Relaxed structures: Fd-3m Gd2Ti2O7(100) on Fd-3m ZnAl2S4(100)

1 cell of Gd2Ti2O7(100) on 1 of ZnAl2S4(100), with [01-1] along [011]; the film is strained by −1.5% and −1.5% in the plane and +1.0% along its normal. The learned potential PET-MAD placed the film on the substrate, for up to three pairs of terminations. DFT then relaxed up to 6 Å on each side of the interface, with the rest of the substrate held and the rest of the film rigid, and the same atoms of each slab alone.

The interface (16 Al, 16 Gd, 56 O, 32 S, 16 Ti and 8 Zn atoms), relaxed in r2SCAN+rVV10:
144
Lattice="7.0583 0 0 0 7.0583 0 0 0 57.6" pbc="T T F"
S 6.508 1.681 7.063
S 4.134 5.443 7.503
Al 5.408 0.062 7.94
Zn 6.99 2.797 8.918
S 1.976 0.064 9.757
Al 3.59 5.366 9.763
S 1.865 3.522 10.007
S 5.212 0.098 10.192
S 5.11 3.474 10.152
Al 3.441 1.74 10.353
Zn 0.277 0.055 11.294
S 3.499 5.2 12.368
Al 1.733 3.616 12.526
Al 5.269 3.596 12.53
S 0.013 1.943 12.631
S 3.484 1.966 12.609
S 7.054 5.215 12.614
Zn 3.529 0 13.786
S 1.635 3.529 14.942
S 5.423 3.529 14.942
Al 0 1.765 15.034
Al 0 5.294 15.034
S 1.635 0 15.126
S 5.423 0 15.126
Zn 3.529 3.529 16.282
S 0 1.635 17.437
S 0 5.423 17.437
Al 1.765 0 17.529
Al 5.294 0 17.529
S 3.529 1.635 17.621
S 3.529 5.423 17.621
Zn 0 3.529 18.777
S 1.894 0 19.933
S 5.164 0 19.933
Al 3.529 1.765 20.025
Al 3.529 5.294 20.025
S 1.894 3.529 20.117
S 5.164 3.529 20.117
Zn 0 0 21.273
S 3.531 1.917 22.477
S 7.044 1.926 22.497
Al 1.75 3.594 22.503
Al 5.292 3.592 22.522
S 3.528 5.206 22.474
S 7.044 5.213 22.654
Zn 3.559 0.023 23.912
Al 0.003 1.556 24.754
S 1.517 3.515 24.875
S 5.527 3.51 24.971
Al 0.029 5.407 25.238
S 1.642 0.035 25.283
S 5.444 0.027 25.334
Zn 3.494 3.224 25.786
S 3.354 2.062 27.643
S 0.213 4.874 27.703
O 0.151 1.267 28.496
Al 0.606 6.645 29.002
Ti 1.659 2.166 29.24
Gd 5.457 2.8 29.211
O 2.007 0.472 29.929
O 5.194 1.089 30.475
O 2.969 2.932 30.496
O 0.367 2.96 30.48
O 0.198 5.914 30.58
O 5.162 4.252 31.039
Gd 3.466 0.811 31.688
Ti 6.979 4.427 31.658
Gd 6.798 0.77 31.867
Ti 3.457 4.101 31.868
O 1.667 4.326 32.594
O 3.743 5.786 32.872
O 1.649 0.799 32.992
O 3.721 2.784 33.05
O 6.597 2.905 33.053
O 6.62 5.753 33.075
O 5.182 0.779 33.55
Gd 1.637 2.527 34.312
Ti 5.268 2.554 34.342
Gd 1.671 6.066 34.255
Ti 5.18 6.068 34.304
O 5.178 4.311 35.116
O 3.742 2.233 35.594
O 6.628 2.224 35.581
O 1.648 4.31 35.587
O 3.722 6.4 35.579
O 6.619 6.387 35.591
O 1.647 0.783 36.057
Ti 3.412 0.781 36.864
Ti 6.939 0.782 36.866
Gd 3.414 4.311 36.866
Gd 6.943 4.31 36.867
O 5.176 0.782 37.674
O 0.207 2.232 38.14
O 5.178 4.31 38.146
O 3.092 6.386 38.14
O 3.098 2.221 38.152
O 0.194 6.401 38.152
O 1.649 4.311 38.619
Ti 1.647 2.545 39.425
Gd 5.174 2.545 39.424
Ti 1.65 6.076 39.424
Gd 5.178 6.074 39.427
O 1.649 0.782 40.235
O 5.177 0.781 40.706
O 0.193 2.87 40.697
O 3.089 2.858 40.71
O 0.213 5.762 40.713
O 3.099 5.753 40.7
O 5.176 4.313 41.175
Gd 3.414 0.781 41.985
Gd 6.943 0.782 41.985
Ti 3.41 4.311 41.984
Ti 6.941 4.311 41.983
O 1.647 4.311 42.793
O 1.649 0.781 43.264
O 3.723 2.871 43.271
O 6.622 2.856 43.258
O 6.627 5.75 43.27
O 3.737 5.761 43.258
O 5.178 0.782 43.737
Gd 1.621 2.58 44.517
Ti 5.14 2.568 44.504
Ti 5.056 6.074 44.542
Gd 1.671 6.056 44.558
O 5.2 4.299 45.243
O 3.691 6.486 45.661
O 3.642 2.33 45.78
O 1.571 4.3 45.856
O 6.54 2.266 46.022
O 6.561 6.294 46.004
O 1.506 0.77 46.093
Ti 6.827 0.681 47.038
Ti 3.222 0.946 46.985
Gd 6.709 4.269 47.033
Gd 3.176 4.043 47.388
O 5.062 0.833 47.681
O 2.946 6.321 48.058
O 2.686 2.075 48.225
O 5.07 4.62 48.415
O 1.242 4.462 48.698
O 0.118 0.021 48.845
Ti 1.678 6.082 49.338
Gd 4.783 6.48 49.332
O 2.942 6.23 50.591

The strained slab of Fd-3m Gd2Ti2O7(100) alone (16 Gd, 56 O and 16 Ti atoms), relaxed in r2SCAN+rVV10:
88
Lattice="7.0583 0 0 0 7.0583 0 0 0 35.84" pbc="T T F"
O 0.35 2.722 6.7
Gd 5.531 2.985 7.927
Ti 1.575 2.541 7.976
O 3.118 3.52 8.521
O 1.98 0.894 8.576
O 5.231 1.092 8.827
O 0.537 5.533 9.059
O 0.297 2.766 9.25
O 5.237 4.343 9.657
Gd 0.06 0.472 9.892
Gd 3.606 0.73 10.26
Ti 3.48 4.188 10.312
Ti 0.021 4.432 10.342
O 1.745 4.274 11.223
O 3.765 5.775 11.335
O 1.675 0.757 11.427
O 3.754 2.748 11.362
O 6.667 5.822 11.547
O 6.613 2.936 11.662
O 5.137 0.747 12.087
Gd 1.586 2.498 12.777
Ti 5.262 2.521 12.806
Gd 1.642 6.092 12.805
Ti 5.181 6.076 12.835
O 5.157 4.291 13.611
O 3.721 2.213 14.089
O 6.608 2.204 14.076
O 1.627 4.29 14.082
O 3.701 6.38 14.074
O 6.598 6.367 14.086
O 1.626 0.763 14.552
Ti 3.391 0.761 15.359
Ti 6.918 0.762 15.36
Gd 3.393 4.291 15.361
Gd 6.922 4.29 15.361
O 5.155 0.762 16.169
O 0.187 2.212 16.634
O 3.077 2.201 16.646
O 5.157 4.29 16.641
O 0.173 6.38 16.647
O 3.071 6.365 16.634
O 1.628 4.291 17.113
Ti 1.626 2.525 17.92
Gd 5.153 2.525 17.919
Ti 1.629 6.056 17.919
Gd 5.157 6.054 17.922
O 1.628 0.762 18.73
O 5.157 0.76 19.2
O 3.068 2.838 19.205
O 0.172 2.85 19.192
O 0.192 5.742 19.207
O 3.079 5.733 19.194
O 5.155 4.293 19.67
Gd 3.393 0.76 20.48
Gd 6.922 0.762 20.48
Ti 3.389 4.291 20.479
Ti 6.92 4.291 20.477
O 1.626 4.291 21.287
O 1.628 0.761 21.759
O 6.601 2.836 21.753
O 3.702 2.851 21.766
O 3.716 5.741 21.753
O 6.606 5.73 21.765
O 5.157 0.762 22.232
Ti 5.119 2.548 22.998
Gd 1.601 2.56 23.012
Ti 5.035 6.053 23.037
Gd 1.65 6.036 23.053
O 5.179 4.279 23.738
O 3.67 6.466 24.156
O 3.621 2.31 24.274
O 1.55 4.28 24.351
O 6.519 2.246 24.517
O 6.541 6.274 24.498
O 1.485 0.75 24.587
Ti 6.806 0.661 25.533
Ti 3.201 0.925 25.48
Gd 6.688 4.249 25.528
Gd 3.155 4.022 25.883
O 5.041 0.813 26.175
O 2.925 6.301 26.553
O 2.665 2.054 26.72
O 5.049 4.6 26.91
O 1.221 4.442 27.192
O 0.097 0.001 27.34
Ti 1.657 6.062 27.833
Gd 4.762 6.46 27.827
O 2.921 6.21 29.085

The interface (16 Al, 16 Gd, 56 O, 32 S, 16 Ti and 8 Zn atoms), relaxed in r2SCAN+rVV10:
144
Lattice="7.0583 0 0 0 7.0583 0 0 0 57.6" pbc="T T F"
S 6.508 1.681 7.185
S 4.134 5.443 7.625
Al 5.408 0.062 8.062
Zn 6.99 2.797 9.04
S 1.976 0.064 9.879
Al 3.59 5.366 9.884
S 1.865 3.522 10.129
S 5.212 0.098 10.314
S 5.11 3.474 10.274
Al 3.441 1.74 10.475
Zn 0.277 0.055 11.416
S 3.499 5.2 12.49
Al 1.733 3.616 12.648
S 3.484 1.966 12.731
Al 5.269 3.596 12.652
S 7.054 5.215 12.736
S 0.013 1.943 12.753
Zn 3.529 0 13.908
S 1.635 3.529 15.064
S 5.423 3.529 15.064
S 1.635 0 15.248
S 5.423 0 15.248
Al 0 1.765 15.156
Al 0 5.294 15.156
Zn 3.529 3.529 16.404
S 0 1.635 17.559
S 0 5.423 17.559
Al 1.765 0 17.651
Al 5.294 0 17.651
S 3.529 1.635 17.743
S 3.529 5.423 17.743
Zn 0 3.529 18.899
S 1.894 0 20.055
S 5.164 0 20.055
Al 3.529 1.765 20.147
Al 3.529 5.294 20.147
S 1.894 3.529 20.239
S 5.164 3.529 20.239
Zn 0 0 21.394
S 3.528 5.154 22.55
S 3.533 1.895 22.561
Al 1.731 3.527 22.641
Al 5.297 3.536 22.629
S 7.035 5.159 22.749
S 7.023 1.886 22.774
Zn 3.756 7.049 23.861
S 1.622 3.511 25.019
S 1.629 7.028 25.043
S 5.429 3.52 25.095
Al 6.962 1.666 25.224
Al 7.043 5.273 25.249
S 5.404 6.971 25.415
Zn 3.513 3.921 26.163
Al 1.312 7.047 27.26
S 0.098 1.781 27.616
S 0.408 5.149 27.803
O 2.895 0.175 28.05
O 3.439 4.179 28.033
Gd 2.346 2.398 29.079
Ti 3.092 5.679 29.05
O 4.579 5.779 30.147
O 4.154 2.234 30.344
O 2.275 4.412 30.393
O 2.217 0.013 30.456
O 0.903 2.273 30.981
Gd 4.372 0.487 31.533
Gd 4.43 3.975 31.544
Ti 1.114 0.528 31.749
Ti 1.113 3.982 31.767
O 0.901 5.775 32.507
O 6.465 0.794 32.785
O 6.497 3.697 32.78
O 4.434 5.76 32.926
O 2.436 0.804 32.96
O 2.435 3.692 32.953
O 4.45 2.263 33.494
Ti 6.193 2.232 34.117
Gd 6.224 5.774 34.135
Gd 2.736 5.772 34.223
Ti 2.717 2.24 34.317
O 0.937 2.246 35.003
O 3.025 0.795 35.468
O 5.92 0.805 35.478
O 3.016 3.682 35.481
O 5.907 3.702 35.465
O 0.939 5.775 35.474
O 4.465 5.777 35.943
Gd 0.939 0.481 36.753
Ti 4.466 0.485 36.752
Gd 0.938 4.009 36.753
Ti 4.467 4.012 36.751
O 4.467 2.248 37.561
O 3.016 0.158 38.026
O 5.906 0.172 38.039
O 0.939 2.245 38.033
O 3.028 4.326 38.038
O 5.921 4.331 38.026
O 0.938 5.775 38.505
Gd 2.704 2.25 39.311
Gd 6.233 2.245 39.313
Ti 2.704 5.777 39.312
Ti 6.231 5.774 39.311
O 4.466 5.775 40.121
O 2.378 0.173 40.584
O 6.545 0.152 40.599
O 4.468 2.246 40.592
O 2.391 4.334 40.597
O 6.554 4.324 40.586
O 0.936 2.248 41.062
Ti 0.938 0.483 41.869
Gd 4.467 0.48 41.872
Ti 0.937 4.014 41.871
Gd 4.468 4.01 41.872
O 0.938 5.777 42.679
O 2.392 0.802 43.145
O 6.545 3.687 43.145
O 6.557 0.797 43.157
O 2.377 3.701 43.158
O 4.468 5.774 43.151
O 4.467 2.246 43.624
Ti 6.236 2.246 44.289
Gd 6.255 5.777 44.386
Ti 2.647 2.25 44.512
Gd 2.714 5.779 44.489
O 0.919 2.243 45.13
O 5.972 0.804 45.642
O 5.974 3.689 45.639
O 0.905 5.774 45.642
O 2.935 0.794 45.855
O 2.937 3.698 45.856
O 4.429 5.774 46.075
Ti 4.664 3.957 46.848
Ti 4.66 0.538 46.851
Gd 0.872 0.478 47.013
Gd 0.875 4.013 47.016
O 4.454 2.248 47.724
O 5.792 0.007 48.127
O 5.798 4.485 48.121
O 0.721 2.244 48.211
O 1.166 5.775 48.404
Gd 6.146 2.244 49.538
Ti 6.698 5.776 49.543
O 6.593 0.26 50.471
O 6.586 4.23 50.466

The strained slab of Fd-3m Gd2Ti2O7(100) alone (16 Gd, 56 O and 16 Ti atoms), relaxed in r2SCAN+rVV10:
88
Lattice="7.0583 0 0 0 7.0583 0 0 0 35.84" pbc="T T F"
O 3.035 0.191 6.695
O 3.033 4.195 6.694
Gd 2.535 2.193 7.614
Ti 3.139 5.722 7.627
O 4.674 5.722 8.764
O 4.228 2.192 8.913
O 2.24 4.424 9.072
O 2.238 7.017 9.07
O 0.895 2.192 9.491
Gd 4.378 0.432 10.158
Gd 4.38 3.953 10.158
Ti 1.108 0.477 10.354
Ti 1.11 3.907 10.355
O 0.876 5.721 11.113
O 6.461 0.749 11.384
O 6.462 3.636 11.382
O 4.413 5.721 11.54
O 2.418 0.756 11.565
O 2.42 3.627 11.568
O 4.429 2.192 12.099
Ti 6.174 2.195 12.714
Gd 6.212 5.725 12.74
Gd 2.709 5.718 12.83
Ti 2.696 2.189 12.93
O 0.916 2.192 13.612
O 3.004 0.742 14.076
O 5.899 0.751 14.087
O 2.995 3.628 14.089
O 5.887 3.648 14.074
O 0.918 5.722 14.082
O 4.444 5.723 14.552
Gd 0.918 0.427 15.362
Ti 4.446 0.431 15.361
Gd 0.917 3.956 15.362
Ti 4.446 3.958 15.359
O 4.446 2.195 16.169
O 2.996 0.104 16.635
O 5.886 0.118 16.648
O 0.918 2.192 16.641
O 3.007 4.272 16.647
O 5.901 4.278 16.635
O 0.917 5.721 17.114
Gd 2.683 2.196 17.92
Gd 6.212 2.192 17.922
Ti 2.683 5.723 17.92
Ti 6.21 5.72 17.919
O 4.446 5.721 18.73
O 2.357 0.119 19.193
O 6.524 0.099 19.208
O 4.447 2.193 19.201
O 2.37 4.281 19.205
O 6.533 4.271 19.195
O 0.915 2.194 19.671
Ti 0.917 0.429 20.478
Gd 4.446 0.427 20.48
Ti 0.917 3.96 20.48
Gd 4.447 3.956 20.481
O 0.917 5.724 21.288
O 2.372 0.749 21.754
O 6.536 0.743 21.765
O 2.357 3.647 21.766
O 6.525 3.633 21.753
O 4.447 5.721 21.76
O 4.446 2.192 22.232
Ti 6.215 2.192 22.898
Gd 6.234 5.724 22.995
Ti 2.626 2.196 23.12
Gd 2.693 5.725 23.097
O 0.898 2.189 23.738
O 5.953 3.635 24.247
O 5.952 0.751 24.251
O 0.884 5.72 24.251
O 2.914 0.741 24.463
O 2.916 3.644 24.465
O 4.408 5.721 24.684
Ti 4.639 0.485 25.459
Ti 4.644 3.904 25.456
Gd 0.852 0.425 25.622
Gd 0.854 3.959 25.625
O 4.433 2.194 26.332
O 5.778 4.432 26.729
O 5.771 7.012 26.735
O 0.7 2.19 26.82
O 1.145 5.722 27.012
Gd 6.126 2.191 28.146
Ti 6.677 5.723 28.152
O 6.572 0.206 29.08
O 6.566 4.176 29.075
